Relaxed structures from a DFT study of NbCl5 adsorbed on α-cristobalite SiO2(101) with 4.9 single silanols per nm²

They can include metastable forms and reference structures, such as a clean host or a free molecule. Learned potentials proposed many of the starting structures, and made any amorphous part.

A slab (Cl5H16NbO64Si32), relaxed in r2SCAN+rVV10 with the first 40 atoms held:
118
Lattice="12.8567 0 0 -2.0524 12.6918 0 0 0 29" pbc="T T F"
H 7.08 2.814 5
H 3.353 5.987 5
H -0.375 9.16 5
H 8.755 12.333 5
H 1.73 0.184 5.474
H 10.859 3.357 5.474
H 7.132 6.53 5.474
H 3.405 9.703 5.474
O 5.86 1.102 6.332
O 2.133 4.275 6.332
O 11.262 7.448 6.332
O 7.535 10.621 6.332
Si 6.589 2.542 6.355
Si 2.862 5.715 6.355
Si -0.866 8.888 6.355
Si 8.264 12.061 6.355
Si 2.254 0.294 6.843
O 9.267 0.518 6.773
Si 11.383 3.467 6.843
O 5.539 3.691 6.773
Si 7.656 6.64 6.843
O 1.812 6.864 6.773
Si 3.929 9.813 6.843
O 10.941 10.037 6.773
O 0 2.816 6.898
O 9.129 5.989 6.898
O 5.402 9.162 6.898
O 1.675 12.335 6.898
Si 5.232 0.017 7.345
O 2.383 1.84 7.29
Si 1.505 3.19 7.345
O 11.512 5.013 7.29
Si 10.634 6.363 7.345
O 7.785 8.186 7.29
Si 6.907 9.536 7.345
O 4.058 11.358 7.29
O 7.806 2.577 7.414
O 4.078 5.75 7.414
O 0.351 8.923 7.414
O 9.48 12.096 7.414
Si 5.372 4.888 7.843
Si 9.105 1.72 7.856
O 10.408 2.675 7.864
O 6.677 5.844 7.868
Si 1.655 8.065 7.854
O 2.956 9.023 7.863
Si 10.779 11.238 7.856
O -0.774 12.191 7.863
O 5.274 0.681 8.81
O 1.519 3.835 8.823
O 10.67 6.982 8.835
O 6.894 10.177 8.826
O 5.124 4.276 9.315
O 8.914 1.168 9.363
O 1.516 7.49 9.357
O 10.58 10.674 9.359
Si 4.593 0.415 10.241
O 1.771 11.685 10.179
O 0.095 2.175 10.265
Si 0.875 3.596 10.28
O 9.224 5.34 10.282
Si 10.032 6.745 10.296
Si 6.288 9.958 10.299
O 5.562 8.505 10.355
O 3.546 1.594 10.574
O -0.132 4.806 10.634
O 9.021 7.968 10.612
O 5.249 11.128 10.676
Si 5.653 4.432 10.83
Si 9.398 1.367 10.898
Si 1.972 7.733 10.895
Si 11.088 10.879 10.887
O 7.131 3.809 10.971
O 10.87 0.753 11.116
O -0.29 10.275 11.084
O 5.792 6.001 11.205
O 3.449 7.128 11.189
O 2.099 9.303 11.234
O 9.508 2.926 11.319
Si 8.63 4.281 11.349
Si 1.25 10.669 11.335
O -1.668 12.441 11.277
O 5.749 0.443 11.369
Si 12.412 1.131 11.389
O 2.059 3.613 11.383
O 11.184 6.749 11.426
Si 5.012 7.389 11.38
O 7.498 10.012 11.366
Si 3.34 2.699 11.742
Si 8.784 9.106 11.738
O 8.352 0.576 11.846
O 4.65 3.651 11.822
Si -0.319 5.928 11.797
O 0.912 6.975 11.834
Si 5.011 12.293 11.788
O 10.074 10.067 11.859
O 8.711 5.046 12.782
O 1.45 11.399 12.779
O -0.277 1.806 12.859
O 5.393 7.939 12.916
H 6.351 8.143 13.023
O 2.987 1.966 13.148
O 8.311 8.399 13.131
H 0.621 1.854 13.213
H 2.303 11.26 13.213
O 4.615 11.678 13.231
H 3.299 1.06 13.266
H 12.118 4.35 13.325
O -0.415 5.253 13.259
H 8.741 7.585 13.417
H 8.189 4.733 13.525
H 5.199 11.108 13.746
Cl 3.594 5.712 14.152
Cl 2.846 8.871 14.443
Nb 4.647 7.548 15.067
Cl 6.655 6.314 15.191
Cl 5.925 9.513 15.387
Cl 4.055 7.25 17.223

A slab (Cl5H16NbO64Si32), relaxed in r2SCAN+rVV10 with the first 40 atoms held:
118
Lattice="12.8567 0 0 -2.0524 12.6918 0 0 0 29" pbc="T T F"
H 7.08 2.814 5
H 3.353 5.987 5
H -0.375 9.16 5
H 8.755 12.333 5
H 1.73 0.184 5.474
H 10.859 3.357 5.474
H 7.132 6.53 5.474
H 3.405 9.703 5.474
O 5.86 1.102 6.332
O 2.133 4.275 6.332
O 11.262 7.448 6.332
O 7.535 10.621 6.332
Si 6.589 2.542 6.355
Si 2.862 5.715 6.355
Si -0.866 8.888 6.355
Si 8.264 12.061 6.355
Si 2.254 0.294 6.843
O 9.267 0.518 6.773
Si 11.383 3.467 6.843
O 5.539 3.691 6.773
Si 7.656 6.64 6.843
O 1.812 6.864 6.773
Si 3.929 9.813 6.843
O 10.941 10.037 6.773
O 0 2.816 6.898
O 9.129 5.989 6.898
O 5.402 9.162 6.898
O 1.675 12.335 6.898
Si 5.232 0.017 7.345
O 2.383 1.84 7.29
Si 1.505 3.19 7.345
O 11.512 5.013 7.29
Si 10.634 6.363 7.345
O 7.785 8.186 7.29
Si 6.907 9.536 7.345
O 4.058 11.358 7.29
O 7.806 2.577 7.414
O 4.078 5.75 7.414
O 0.351 8.923 7.414
O 9.48 12.096 7.414
Si 5.378 4.889 7.848
Si 9.106 1.719 7.853
O 10.407 2.676 7.862
O 6.676 5.851 7.865
Si 1.653 8.065 7.855
O 2.955 9.021 7.864
Si 10.778 11.237 7.853
O -0.775 12.191 7.864
O 5.257 0.674 8.814
O 1.516 3.835 8.824
O 10.66 7.017 8.818
O 6.884 10.18 8.825
O 5.191 4.28 9.332
O 10.564 10.663 9.349
O 8.93 1.144 9.351
O 1.497 7.492 9.361
O 9.17 5.387 10.229
O 1.729 11.721 10.214
Si 4.569 0.444 10.25
O 0.065 2.201 10.272
Si 0.854 3.616 10.275
Si 9.974 6.792 10.255
Si 6.249 10.006 10.292
O 5.479 8.577 10.364
O 3.539 1.647 10.565
O -0.149 4.839 10.606
O 8.965 8.016 10.567
O 5.241 11.209 10.643
Si 9.404 1.388 10.883
Si 5.669 4.492 10.864
Si 1.933 7.741 10.904
Si 11.061 10.88 10.877
O 7.148 3.915 11.124
O -0.322 10.267 11.083
O 10.865 0.764 11.155
O 9.543 2.962 11.215
O 5.769 6.075 11.181
O 3.405 7.141 11.214
O 2.058 9.313 11.234
O -1.674 12.446 11.239
Si 1.212 10.681 11.35
O 5.722 0.485 11.382
Si 12.414 1.137 11.395
O 2.024 3.645 11.393
Si 8.689 4.322 11.361
O 11.127 6.807 11.389
Si 4.964 7.443 11.387
O 7.45 10.045 11.372
Si 3.329 2.751 11.735
Si 8.737 9.131 11.72
O 8.331 0.649 11.84
O 4.625 3.718 11.819
Si -0.398 5.962 11.75
O 0.864 6.97 11.838
O 10.031 10.087 11.849
Si 5.001 12.351 11.783
O 8.909 4.997 12.825
O 1.397 11.391 12.802
O -0.204 1.78 12.869
O 5.346 7.984 12.923
H 6.306 8.179 13.027
O 2.972 2.017 13.142
O 8.271 8.393 13.1
H 0.704 1.742 13.2
H 9.806 4.948 13.184
O -0.757 5.259 13.172
O 4.633 11.711 13.219
H 3.378 1.16 13.318
H 2.204 11.174 13.287
H -0.266 4.476 13.437
H 8.664 7.552 13.357
H 5.234 11.162 13.735
Cl 3.531 5.764 14.186
Cl 2.813 8.924 14.463
Nb 4.627 7.591 15.094
Cl 6.601 6.362 15.182
Cl 5.891 9.567 15.401
Cl 4.032 7.308 17.252

A slab (Cl5H16NbO64Si32), relaxed in r2SCAN+rVV10 with the first 40 atoms held:
118
Lattice="12.8567 0 0 -2.0524 12.6918 0 0 0 29" pbc="T T F"
H 7.08 2.814 5
H 3.353 5.987 5
H -0.375 9.16 5
H 8.755 12.333 5
H 1.73 0.184 5.474
H 10.859 3.357 5.474
H 7.132 6.53 5.474
H 3.405 9.703 5.474
O 5.86 1.102 6.332
O 2.133 4.275 6.332
O 11.262 7.448 6.332
O 7.535 10.621 6.332
Si 6.589 2.542 6.355
Si 2.862 5.715 6.355
Si -0.866 8.888 6.355
Si 8.264 12.061 6.355
Si 2.254 0.294 6.843
O 9.267 0.518 6.773
Si 11.383 3.467 6.843
O 5.539 3.691 6.773
Si 7.656 6.64 6.843
O 1.812 6.864 6.773
Si 3.929 9.813 6.843
O 10.941 10.037 6.773
O 0 2.816 6.898
O 9.129 5.989 6.898
O 5.402 9.162 6.898
O 1.675 12.335 6.898
Si 5.232 0.017 7.345
O 2.383 1.84 7.29
Si 1.505 3.19 7.345
O 11.512 5.013 7.29
Si 10.634 6.363 7.345
O 7.785 8.186 7.29
Si 6.907 9.536 7.345
O 4.058 11.358 7.29
O 7.806 2.577 7.414
O 4.078 5.75 7.414
O 0.351 8.923 7.414
O 9.48 12.096 7.414
Si 9.109 1.721 7.849
O 10.408 2.677 7.864
Si 5.378 4.895 7.858
O 6.682 5.846 7.863
Si 1.648 8.066 7.853
O 2.955 9.017 7.865
Si 10.775 11.236 7.85
O -0.775 12.188 7.864
O 5.245 0.619 8.848
O 1.527 3.821 8.828
O 10.664 7.001 8.823
O 6.958 10.175 8.822
O 8.93 1.148 9.35
O 10.53 10.653 9.334
O 5.193 4.36 9.374
O 1.431 7.511 9.355
O 0.111 2.115 10.243
O 9.239 5.299 10.224
O 5.514 8.448 10.172
Si 6.292 9.866 10.248
O 1.707 11.65 10.249
Si 4.58 0.351 10.296
Si 0.872 3.546 10.273
Si 10.003 6.728 10.263
O -0.161 4.737 10.62
O 8.965 7.914 10.606
O 5.238 11.048 10.589
O 3.613 1.584 10.67
Si 9.417 1.343 10.882
Si 5.67 4.54 10.915
Si 1.918 7.686 10.889
Si 11.042 10.816 10.86
O -0.351 10.159 11.005
O 10.884 0.732 11.131
O 7.148 3.94 11.134
O 3.403 7.084 11.063
O 9.506 2.897 11.298
Si 4.935 7.478 11.343
O 2.028 9.238 11.334
O -1.665 12.374 11.261
O 5.754 0.294 11.42
Si 12.441 1.076 11.381
O 2.04 3.575 11.389
Si 8.698 4.292 11.381
O 5.765 6.096 11.36
O 11.165 6.75 11.386
O 7.422 9.889 11.399
Si 1.158 10.603 11.368
Si 5.069 12.198 11.704
O 8.351 0.529 11.793
Si 3.361 2.733 11.788
Si -0.383 5.875 11.755
O 0.899 6.858 11.834
Si 8.747 9.028 11.766
O 10.007 10.039 11.829
O 4.635 3.728 11.851
O 5.071 8.308 12.749
O -0.187 1.752 12.843
O 8.925 5.005 12.83
O 1.264 11.36 12.791
H 4.947 10.387 13.038
O 4.981 11.359 13.149
H 0.706 1.679 13.208
O 2.986 2.086 13.227
H 9.82 4.941 13.192
O -0.747 5.175 13.179
O 8.432 8.303 13.182
H 8.731 7.393 13.294
H 5.875 8.185 13.27
H -0.336 4.33 13.384
H 3.589 1.442 13.617
H 1.706 10.961 13.552
Cl 5.895 1.05 14.617
Cl 9.066 0.29 14.919
Cl 3.022 10.625 15.378
Nb 5.045 11.873 15.38
Cl 6.198 9.855 15.469
Cl 4.977 12.325 17.59

A slab (Cl5H16NbO64Si32), relaxed in r2SCAN+rVV10 with the first 40 atoms held:
118
Lattice="12.8567 0 0 -2.0524 12.6918 0 0 0 29" pbc="T T F"
H 7.08 2.814 5
H 3.353 5.987 5
H -0.375 9.16 5
H 8.755 12.333 5
H 1.73 0.184 5.474
H 10.859 3.357 5.474
H 7.132 6.53 5.474
H 3.405 9.703 5.474
O 5.86 1.102 6.332
O 2.133 4.275 6.332
O 11.262 7.448 6.332
O 7.535 10.621 6.332
Si 6.589 2.542 6.355
Si 2.862 5.715 6.355
Si -0.866 8.888 6.355
Si 8.264 12.061 6.355
Si 2.254 0.294 6.843
O 9.267 0.518 6.773
Si 11.383 3.467 6.843
O 5.539 3.691 6.773
Si 7.656 6.64 6.843
O 1.812 6.864 6.773
Si 3.929 9.813 6.843
O 10.941 10.037 6.773
O 0 2.816 6.898
O 9.129 5.989 6.898
O 5.402 9.162 6.898
O 1.675 12.335 6.898
Si 5.232 0.017 7.345
O 2.383 1.84 7.29
Si 1.505 3.19 7.345
O 11.512 5.013 7.29
Si 10.634 6.363 7.345
O 7.785 8.186 7.29
Si 6.907 9.536 7.345
O 4.058 11.358 7.29
O 7.806 2.577 7.414
O 4.078 5.75 7.414
O 0.351 8.923 7.414
O 9.48 12.096 7.414
Si 9.109 1.721 7.849
O 10.408 2.677 7.864
Si 5.378 4.895 7.858
O 6.682 5.846 7.863
Si 1.648 8.066 7.853
O 2.955 9.017 7.864
Si 10.775 11.236 7.85
O -0.775 12.188 7.864
O 5.245 0.619 8.848
O 1.526 3.82 8.828
O 10.665 7.002 8.823
O 6.958 10.176 8.822
O 8.931 1.148 9.35
O 10.53 10.652 9.333
O 5.194 4.36 9.374
O 1.432 7.511 9.355
O 0.11 2.117 10.246
O 9.24 5.3 10.225
O 5.514 8.449 10.172
Si 6.292 9.868 10.248
Si 4.581 0.353 10.296
Si 0.872 3.547 10.274
Si 10.003 6.729 10.263
O 1.706 11.652 10.25
O -0.16 4.74 10.622
O 8.965 7.915 10.606
O 5.239 11.049 10.589
O 3.615 1.587 10.671
Si 9.418 1.343 10.882
Si 5.671 4.542 10.915
Si 1.919 7.688 10.889
Si 11.043 10.816 10.859
O -0.35 10.159 11.004
O 10.884 0.731 11.131
O 7.149 3.94 11.135
O 3.405 7.085 11.063
O 9.507 2.897 11.297
Si 4.936 7.479 11.343
O 2.03 9.24 11.331
O -1.663 12.374 11.258
O 5.754 0.295 11.42
Si 12.441 1.075 11.381
O 2.041 3.577 11.389
Si 8.7 4.292 11.382
O 5.768 6.098 11.358
O 11.166 6.752 11.386
O 7.422 9.89 11.398
Si 1.158 10.604 11.368
Si 5.069 12.199 11.704
O 8.351 0.53 11.794
Si 3.362 2.735 11.789
Si -0.382 5.878 11.756
O 0.9 6.862 11.835
Si 8.747 9.029 11.765
O 10.008 10.039 11.829
O 4.636 3.731 11.852
O 5.074 8.309 12.749
O -0.187 1.747 12.845
O 8.927 5.003 12.83
O 1.263 11.358 12.793
H 4.947 10.388 13.038
O 4.981 11.36 13.149
H 0.706 1.675 13.209
O 2.987 2.09 13.228
H 9.822 4.941 13.191
O -0.747 5.182 13.181
O 8.432 8.304 13.181
H 8.733 7.396 13.296
H 5.879 8.187 13.268
H -0.325 4.344 13.395
H 3.592 1.449 13.621
H 1.707 10.959 13.552
Cl 5.885 1.045 14.621
Cl 9.059 0.298 14.922
Cl 3.024 10.616 15.376
Nb 5.042 11.872 15.381
Cl 6.204 9.859 15.467
Cl 4.972 12.32 17.592

A slab (Cl5H16NbO64Si32), relaxed in r2SCAN+rVV10 with the first 40 atoms held:
118
Lattice="12.8567 0 0 -2.0524 12.6918 0 0 0 29" pbc="T T F"
H 7.08 2.814 5
H 3.353 5.987 5
H -0.375 9.16 5
H 8.755 12.333 5
H 1.73 0.184 5.474
H 10.859 3.357 5.474
H 7.132 6.53 5.474
H 3.405 9.703 5.474
O 5.86 1.102 6.332
O 2.133 4.275 6.332
O 11.262 7.448 6.332
O 7.535 10.621 6.332
Si 6.589 2.542 6.355
Si 2.862 5.715 6.355
Si -0.866 8.888 6.355
Si 8.264 12.061 6.355
Si 2.254 0.294 6.843
O 9.267 0.518 6.773
Si 11.383 3.467 6.843
O 5.539 3.691 6.773
Si 7.656 6.64 6.843
O 1.812 6.864 6.773
Si 3.929 9.813 6.843
O 10.941 10.037 6.773
O 0 2.816 6.898
O 9.129 5.989 6.898
O 5.402 9.162 6.898
O 1.675 12.335 6.898
Si 5.232 0.017 7.345
O 2.383 1.84 7.29
Si 1.505 3.19 7.345
O 11.512 5.013 7.29
Si 10.634 6.363 7.345
O 7.785 8.186 7.29
Si 6.907 9.536 7.345
O 4.058 11.358 7.29
O 7.806 2.577 7.414
O 4.078 5.75 7.414
O 0.351 8.923 7.414
O 9.48 12.096 7.414
Si 9.108 1.722 7.848
O 10.408 2.677 7.865
Si 5.374 4.893 7.853
O 6.683 5.84 7.865
Si 1.651 8.067 7.852
O 2.955 9.02 7.864
Si 10.776 11.237 7.851
O -0.774 12.188 7.864
O 5.262 0.626 8.842
O 1.533 3.825 8.825
O 10.664 6.963 8.843
O 6.958 10.178 8.822
O 8.928 1.154 9.348
O 10.539 10.662 9.341
O 5.139 4.341 9.353
O 1.457 7.513 9.355
O 0.136 2.107 10.232
O 5.595 8.391 10.174
O 1.738 11.628 10.215
Si 4.601 0.333 10.285
Si 0.894 3.539 10.276
O 9.252 5.296 10.315
Si 10.052 6.706 10.313
Si 6.32 9.835 10.255
O -0.139 4.721 10.646
O 5.232 10.978 10.624
O 3.618 1.546 10.672
O 9.03 7.908 10.656
Si 9.426 1.317 10.879
Si 5.667 4.48 10.877
Si 1.963 7.685 10.884
Si 11.071 10.825 10.861
O 7.138 3.831 10.989
O -0.323 10.161 10.991
O 10.903 0.719 11.095
O 3.452 7.085 11.05
O 5.798 6.027 11.342
Si 4.994 7.426 11.338
O 2.068 9.239 11.33
Si 1.19 10.595 11.345
O -1.635 12.381 11.269
O 5.773 0.267 11.409
Si 12.453 1.076 11.367
O 9.489 2.858 11.353
O 2.071 3.553 11.383
Si 8.651 4.239 11.378
O 11.223 6.717 11.423
O 7.463 9.889 11.392
Si 5.079 12.16 11.707
O 8.38 0.466 11.777
Si 3.375 2.695 11.79
Si -0.309 5.855 11.799
O 0.949 6.871 11.831
Si 8.788 9.044 11.785
O 10.047 10.054 11.846
O 4.66 3.676 11.85
O -0.22 1.77 12.829
O 8.764 4.965 12.831
O 5.154 8.232 12.754
O 1.299 11.377 12.759
H 4.971 10.397 13.113
H 0.671 1.745 13.204
O 3.003 2.04 13.227
H 5.997 8.145 13.219
O 8.44 8.359 13.216
O 4.978 11.371 13.18
H -0.544 4.216 13.294
O -0.468 5.175 13.254
H 8.885 7.534 13.432
H 3.529 1.298 13.541
H 1.724 10.988 13.532
H 8.661 4.421 13.615
Cl 6.385 1.339 14.428
Cl 9.375 0.034 14.801
Nb 5.182 12.051 15.359
Cl 2.959 11.24 15.515
Cl 5.931 9.861 15.584
Cl 7.324 0 17.523
